Relaxed structures: amorphous Sb13Ga11Ge8Se68

A learned potential made each cell by melting and quenching, and set its density. DFT then relaxed only the atoms.

A cell of the glass (Ga9Ge6Sb11Se55), relaxed in r2SCAN-D3:
81
Lattice="13.3998 0 0 0 13.3998 0 0 0 13.3998" pbc="T T T"
Se 11.672 4.253 0.187
Ge 0.879 8.162 0.167
Se 2.556 6.491 0.424
Se 10.799 10.197 0.444
Se 7.185 11.739 0.356
Sb 9.728 2.54 0.501
Ga 9.513 12.194 0.697
Sb 9.7 7.53 0.763
Se 6.191 2.321 1.073
Se 7.262 8.388 1.158
Se 3.89 12.802 1.242
Se 13.306 0.227 1.47
Sb 6.308 6.058 1.768
Se 8.654 5.015 2.143
Sb 6.201 0.002 2.267
Se 13.163 8.089 2.348
Ga 11.882 10.292 2.599
Se 3.692 9.216 2.844
Se 12.475 1.885 2.912
Se 0.799 3.588 2.912
Se 9.54 13.275 2.862
Se 0.205 11.904 3.016
Se 2.818 2.561 3.218
Se 6.847 10.533 3.803
Ga 1.537 8.671 3.93
Se 6.101 6.204 4.407
Se 9.169 6.173 4.373
Ge 8.92 11.552 4.408
Se 3.271 12.618 4.436
Ge 4.31 7.713 4.517
Se 10.516 9.853 4.542
Se 11.506 5.846 4.551
Se 2.293 6.598 4.922
Se 9.872 2.534 5.234
Ga 5.142 11.365 5.211
Se 0.592 10.106 5.547
Se 3.336 2.926 5.577
Sb 5.716 2.058 5.742
Ge 11.218 4.16 6.219
Se 4.628 9.262 6.533
Se 8.513 12.55 6.515
Ga 10.366 0.651 6.665
Se 12.568 13.168 6.681
Se 2.921 12.811 6.798
Se 9.48 7.274 6.943
Se 13.398 3.385 7.057
Se 5.284 13 7.127
Sb 1.501 8.957 7.704
Se 6.761 9.489 7.719
Se 6.508 3.398 7.824
Se 3.42 5.583 7.798
Se 13.094 7.105 7.861
Se 10.099 5.291 8.067
Se 7.413 7.371 8.222
Ga 1.102 5.255 8.329
Ga 12.688 1.33 8.428
Se 10.3 1.758 8.907
Ge 4.558 3.964 9.088
Se 3.307 1.948 9.176
Se 0.34 10.622 9.376
Sb 11.764 9.119 9.913
Se 9.885 10.982 10.098
Se 7.26 0.225 10.198
Se 3.384 8.025 10.304
Ga 9.641 13.36 10.421
Se 0.173 0.892 10.587
Se 0.974 4.788 10.727
Se 4.214 11.609 10.825
Ge 1.789 2.527 10.869
Sb 6.796 11.306 11.056
Se 5.07 4.628 11.29
Sb 10.592 4.938 11.335
Ga 3.071 6.001 11.518
Se 9.131 7.113 11.686
Se 8.479 3.51 11.888
Se 12.582 7.558 12.062
Sb 3.931 9.499 12.351
Se 10.68 0.341 12.597
Sb 4.596 1.099 12.765
Se 2.431 2.457 13.127
Se 1.641 10.345 13.213

A cell of the glass (Ga8Ge7Sb10Se54), relaxed in r2SCAN-D3:
79
Lattice="13.2874 0 0 0 13.2874 0 0 0 13.2874" pbc="T T T"
Se 5.769 1.768 0.26
Ge 5.378 12.699 0.456
Ga 12.024 10.77 0.633
Se 12.868 12.96 0.574
Sb 5.489 5.557 0.701
Sb 8.931 2.245 0.891
Se 11.435 2.806 1.25
Se 2.389 2.684 1.266
Ga 11.532 5.15 1.319
Se 6.139 7.971 1.272
Se 0.502 9.221 1.418
Se 3.357 12.286 1.538
Ge 8.882 12.292 1.711
Se 6.735 11.256 1.778
Se 3.223 6.396 1.912
Se 9.613 6.517 2.378
Se 10.353 10.59 2.381
Se 0.053 5.572 2.87
Se 8.731 0.9 3.12
Ga 1.163 3.415 3.184
Se 6.539 4.108 3.312
Se 0.916 10.493 3.476
Se 3.079 9.664 3.695
Se 12.811 1.73 3.931
Ge 8.59 5.06 4.097
Se 10.925 7.676 4.254
Se 4.031 1.881 4.452
Se 5.179 12.233 4.834
Ga 11.941 5.543 4.899
Se 2.697 3.84 5.016
Se 10.34 3.763 4.996
Sb 5.36 5.948 4.961
Se 0.636 0.079 5.111
Se 7.474 9.477 5.285
Sb 7.712 11.986 5.702
Se 3.102 8.664 5.844
Se 7.761 6.307 5.889
Ga 9.652 8.94 6.043
Sb 0.478 8.254 6.097
Se 11.133 10.869 6.227
Sb 2.64 1.112 6.487
Se 0.297 5.714 6.599
Se 7.379 2.363 6.686
Se 3.914 12.089 6.761
Se 4.53 5.227 7.368
Se 10.936 0.863 7.628
Ga 8.608 0.859 8.167
Se 10.035 8.004 8.22
Ge 11.528 9.825 8.336
Se 7.572 11.997 8.258
Se 0.498 9.058 8.543
Se 0.796 12.496 8.613
Se 0.783 3.105 8.717
Ge 6.579 3.192 8.709
Se 6.35 5.557 8.815
Sb 11.464 2.996 9.024
Se 4.119 9.311 9.115
Se 4.567 2.304 9.579
Sb 3.163 11.721 9.921
Ge 0.695 1.122 10.026
Se 11.244 11.37 10.2
Se 8.139 2.168 10.304
Se 7.241 8.387 10.784
Ga 5.975 1.235 11.187
Se 11.972 1.604 11.166
Se 5.78 12.098 11.445
Se 2.5 0.855 11.546
Se 3.992 6.188 11.54
Sb 4.803 8.826 11.553
Se 1.892 10.419 11.727
Se 11.164 9.706 11.836
Se 11.718 6.115 12.422
Se 0.36 7.479 12.387
Se 1.201 3.85 12.935
Se 9.314 13.275 12.907
Ge 2.172 6.036 13.134
Sb 8.324 8.123 13.102
Ga 1.705 12.391 13.079
Se 8.505 5.518 13.222

A cell of the glass (Ga9Ge6Sb11Se55), relaxed in r2SCAN-D3:
81
Lattice="13.3998 0 0 0 13.3998 0 0 0 13.3998" pbc="T T T"
Se 10.807 0.789 0.2
Se 3.055 0.595 0.314
Ga 6.818 7.869 0.356
Se 10.451 8.418 0.404
Se 2.549 7.289 0.619
Se 7.422 13.218 0.647
Sb 0.31 0.856 0.652
Ga 9.525 12.242 1.007
Se 3.966 3.999 1.295
Se 12.507 4.772 1.469
Se 4.214 11.192 1.527
Se 4.76 7.237 1.681
Se 1.215 8.857 1.747
Se 0.367 12.087 2.132
Se 7.573 9.016 2.315
Se 7.976 2.734 2.39
Sb 3.777 1.722 2.543
Ge 5.262 9.428 2.608
Sb 1.128 4.71 3.148
Se 9.994 11.289 3.106
Se 8.518 4.94 3.212
Se 1.36 2.093 3.453
Ge 11.954 12.489 3.571
Se 11.522 1.425 3.764
Sb 11.587 6.84 3.856
Se 0.594 8.042 3.865
Se 7.472 1.553 4.328
Se 4.394 8.954 4.74
Se 12.695 4.79 5.002
Se 2.987 12.305 5.064
Ga 9.705 1.444 5.314
Se 12.761 11.167 5.395
Sb 7.627 4.777 5.622
Se 6.997 11.814 5.561
Se 8.351 7.335 5.669
Ge 4.82 10.974 5.921
Se 10.604 7.552 6.226
Se 3.542 5.789 6.441
Se 2.17 3.949 6.527
Se 9.685 3.569 6.762
Ge 2.222 0.187 6.905
Se 0.084 1.198 7.035
Se 9.862 13.185 7.035
Se 3.739 2.164 7.064
Ge 12.138 12.609 7.094
Se 1.14 8.655 7.429
Sb 7.702 10.339 7.609
Se 5.116 10.184 8.132
Se 6.827 1.179 8.274
Ga 8.234 3.09 8.729
Sb 2.997 7.227 8.745
Ga 1.201 10.599 8.897
Se 2.668 12.449 8.856
Se 7.15 5.199 8.99
Se 12.239 11.186 8.998
Sb 12.627 7.353 9.187
Se 1.13 5.616 9.469
Se 3.586 2.36 9.628
Se 8.201 11.92 9.695
Se 11.5 1.911 9.842
Se 9.272 8.129 9.923
Ge 5.618 1.261 10.312
Se 9.452 2.581 10.748
Se 1.995 9.516 10.915
Ga 8.459 10.02 11.066
Ga 6.345 4.862 11.19
Se 11.473 5.456 11.169
Se 4.895 12.574 11.15
Sb 11.452 13.082 11.232
Se 13.221 8.782 11.349
Se 4.143 5.699 11.565
Se 0.512 12.918 11.81
Ga 9.787 7.014 11.938
Se 0.8 3.177 11.971
Se 6.281 9.489 12.044
Se 6.563 2.577 12.051
Sb 3.403 3.185 12.29
Sb 0.234 5.624 12.659
Se 10.253 10.514 12.695
Se 7.881 5.832 12.978
Ga 5.871 11.682 13.198

A cell of the glass (Ga9Ge7Sb11Se56), relaxed in r2SCAN-D3:
83
Lattice="13.5033 0 0 0 13.5033 0 0 0 13.5033" pbc="T T T"
Sb 7.967 9.378 0.284
Sb 7.93 3.947 0.583
Se 10.093 2.379 0.656
Se 0.293 4.609 0.986
Se 9.28 6.08 1.034
Se 13.208 9.51 1.122
Se 5.784 1.115 1.21
Sb 2.6 12.31 1.154
Se 4.504 4.735 1.533
Ga 2.336 5.75 1.603
Se 0.228 1.597 1.685
Se 3.64 1.109 2.093
Se 3.375 10.055 2.37
Se 10.034 12.137 2.556
Ga 1.149 8.823 2.902
Se 6.354 7.883 2.967
Se 0.468 3.526 3.07
Se 0.442 13.237 3.14
Ga 8.22 6.336 3.189
Se 6.321 11.747 3.207
Se 11.101 8.188 3.292
Se 7.536 3.981 3.548
Se 1.901 6.758 3.659
Ge 5.196 4.417 3.753
Sb 8.121 13.408 3.916
Ga 11.686 13.295 3.96
Se 10.767 1.975 4.231
Ga 10.422 10.257 4.213
Ga 6.617 9.748 4.423
Ga 2.879 10.639 4.749
Se 9.884 6.834 4.808
Se 4.15 2.61 4.906
Se 0.652 9.933 4.917
Se 5.101 6.133 5.406
Se 8.621 9.821 5.803
Se 11.605 11.744 5.823
Se 2.918 12.775 5.788
Se 4.748 9.619 6.098
Ge 11.585 2.422 6.421
Se 0.182 1.38 6.517
Sb 9.048 12.369 6.509
Sb 4.435 4.167 6.943
Se 11.846 4.721 6.924
Ge 4.57 11.832 7.116
Se 6.374 13.342 7.175
Se 1.869 4.959 7.299
Se 6.927 3.224 7.513
Se 8.141 5.207 7.484
Se 10.03 1.735 8.071
Ge 1.199 2.839 8.072
Ga 10.085 4.134 8.504
Se 3.129 1.585 8.617
Se 10.891 8.29 8.603
Se 7.544 9.614 9.16
Se 5.463 6.233 9.288
Se 4.279 11.489 9.435
Sb 12.986 7.259 9.734
Se 3.644 7.67 9.686
Sb 6.763 12.348 9.748
Ge 9.716 9.804 10.021
Se 10.509 12.034 9.979
Se 0.068 3.083 10.131
Se 6.125 1.388 10.646
Ga 1.855 1.579 10.682
Sb 7.619 7.099 10.661
Se 0.71 9.345 10.737
Se 10.364 4.599 10.821
Sb 2.339 5.862 11.015
Se 1.055 12.827 10.984
Se 4.384 4.262 11.066
Se 8.06 4.382 11.295
Se 10.133 1.375 12.022
Se 12.482 6.516 12.208
Se 9.984 8.828 12.173
Ge 4.908 0.88 12.509
Se 3.104 2.571 12.543
Se 6.164 7.975 12.593
Sb 10.205 12.342 12.57
Se 4.182 12.092 12.654
Ge 0.469 8.237 12.842
Se 7.595 11.83 12.77
Se 0.284 12.753 13.124
Se 2.702 7.401 13.262

A cell of the glass (Ga10Ge6Sb10Se55), relaxed in r2SCAN-D3:
81
Lattice="13.3854 0 0 0 13.3854 0 0 0 13.3854" pbc="T T T"
Se 7.792 9.723 0.204
Se 4.728 3.828 0.344
Se 3.245 10.671 0.474
Se 8.454 2.933 0.809
Se 0.439 7.445 0.907
Ge 0.103 0.077 1.269
Sb 5.707 8.341 1.281
Se 6.164 13.291 1.304
Se 11.603 1.397 1.767
Sb 9.584 7.641 1.849
Se 2.199 0.947 1.887
Se 7.342 6.334 1.906
Ge 7.332 11.214 1.953
Se 10.627 5.228 2.434
Se 3.539 6.543 2.433
Se 0.106 11.371 2.385
Se 9.562 11.701 2.592
Sb 2.631 11.912 2.716
Se 13.212 7.936 3.179
Se 0.697 4.149 3.313
Se 5.985 9.961 3.416
Se 4.55 4.788 3.662
Ge 12.373 5.683 3.892
Sb 2.321 8.174 4.311
Ge 9.621 12.837 4.641
Se 4.316 0.986 4.723
Se 8.452 1.519 4.689
Sb 8.102 5.581 5.003
Se 8.896 8.04 5.109
Se 11.878 13.162 5.122
Se 0.726 2.742 5.203
Se 5.528 5.848 5.482
Se 0.791 10.179 5.979
Sb 3.153 2.822 6.108
Se 2.07 6.448 6.139
Se 11.996 5.676 6.196
Se 11.811 9.94 6.251
Se 8.519 11.461 6.269
Ga 10.791 7.697 6.553
Sb 3.609 12.723 6.74
Ge 8.82 1.825 7.007
Se 3.587 7.938 7.224
Ga 11.501 0.181 7.436
Se 6.999 3.201 7.644
Se 1.92 1.081 7.659
Se 10.978 2.531 7.672
Se 8.155 5.274 7.682
Se 5.691 0.324 7.907
Se 9.074 12.931 8.011
Ga 1.84 9.367 8.092
Se 6.572 8.865 8.772
Ga 11.993 10.3 8.751
Se 9.95 7.531 8.865
Se 2.243 4.648 9.026
Se 12.832 12.488 9.049
Se 2.945 11.103 9.312
Se 0.056 8.49 9.351
Se 9.815 9.729 9.605
Se 4.308 3.901 9.815
Se 12.385 5.263 9.825
Sb 5.852 6.612 9.895
Ga 4.811 9.833 10.101
Ga 5.412 0.283 10.237
Sb 12.898 2.741 10.372
Se 7.092 1.866 11.033
Sb 1.151 5.907 11.053
Se 6.165 11.559 11.245
Se 7.722 5.745 11.45
Se 3.386 0.534 11.543
Se 4.249 7.898 11.497
Se 10.79 2.912 11.789
Ga 3.498 2.949 11.963
Se 13.221 13.226 12.302
Se 1.154 3.582 12.412
Se 9.474 12.64 12.481
Ga 6.834 3.839 12.647
Se 10.384 7.22 12.734
Ge 11.139 0.849 12.881
Ga 4.664 12.325 12.989
Ga 7.865 0.897 13.116
Se 12.204 8.64 13.104

A cell of the glass (Ga8Ge7Sb10Se54), relaxed in r2SCAN-D3:
79
Lattice="13.2874 0 0 0 13.2874 0 0 0 13.2874" pbc="T T T"
Sb 11.897 6.276 0.112
Se 9.516 2.891 0.217
Se 5.996 0.642 0.305
Ga 6.512 6.707 0.327
Se 0.072 10.035 0.319
Se 4.92 8.44 0.377
Sb 8.225 11.366 0.378
Se 10.302 12.643 1.136
Se 5.825 4.319 1.345
Se 2.074 6.118 1.297
Se 2.803 2.134 1.382
Ge 0.665 1.054 1.624
Se 8.344 6.918 1.879
Se 3.828 11.283 2.272
Ge 1.739 4.025 2.42
Se 9.432 3.282 2.509
Se 12.871 2.981 2.561
Sb 5.648 9.475 2.626
Ga 12.926 10.321 2.649
Ge 7.66 4.871 2.738
Se 0.024 12.719 3.21
Se 6.676 0.924 3.346
Ga 2.534 7.002 3.51
Se 10.791 9.695 3.493
Ga 4.759 12.796 3.836
Se 0.905 8.773 4.199
Se 4.655 7.77 4.273
Se 2.439 4.778 4.539
Se 11.149 5.841 4.693
Se 3.044 0.807 4.853
Ga 11.89 8.177 4.934
Se 7.194 4.635 4.984
Ge 7.337 13.152 5.352
Se 9.631 12.555 5.468
Se 5.788 11.444 5.675
Ga 8.994 6.052 5.779
Se 8.123 8.252 5.829
Sb 2.456 11.867 5.988
Se 13.171 12.169 6.4
Se 0.872 2.568 6.57
Sb 11.73 3.67 6.831
Se 8.877 2.505 6.879
Se 1.624 6.794 6.899
Se 6.893 1.317 7.282
Se 11.822 8.549 7.317
Ge 9.593 9.198 7.402
Se 9.273 11.574 7.582
Se 4.329 4.29 7.701
Se 4.788 8.76 7.847
Se 8.907 4.664 7.95
Sb 0.354 0.558 8.289
Se 10.802 1.583 8.331
Se 2.995 13.102 8.296
Sb 1.789 4.555 8.396
Ge 2.686 8.033 8.597
Se 12.383 5.125 8.912
Se 8.674 8.695 9.516
Se 1.33 9.739 9.476
Se 4.886 3.179 9.633
Se 5.25 10.084 9.731
Ga 3.152 11.199 9.864
Se 1.632 2.555 10.247
Se 2.497 6.371 10.426
Se 8.433 1.118 10.718
Se 11.252 11.468 10.728
Sb 12.395 3.184 10.807
Se 8.146 12.163 11.02
Se 12.052 7.472 11.147
Ga 10.398 9.209 11.069
Se 6.596 6.173 11.249
Se 5.438 13.115 11.394
Sb 4.396 4.933 11.55
Se 3.341 12.307 12.035
Se 9.966 4.922 12.169
Se 0.372 4.597 12.513
Se 0.112 0.497 12.609
Sb 6.949 2.815 12.558
Ge 12.024 11.841 12.936
Se 9.234 9.106 13.163
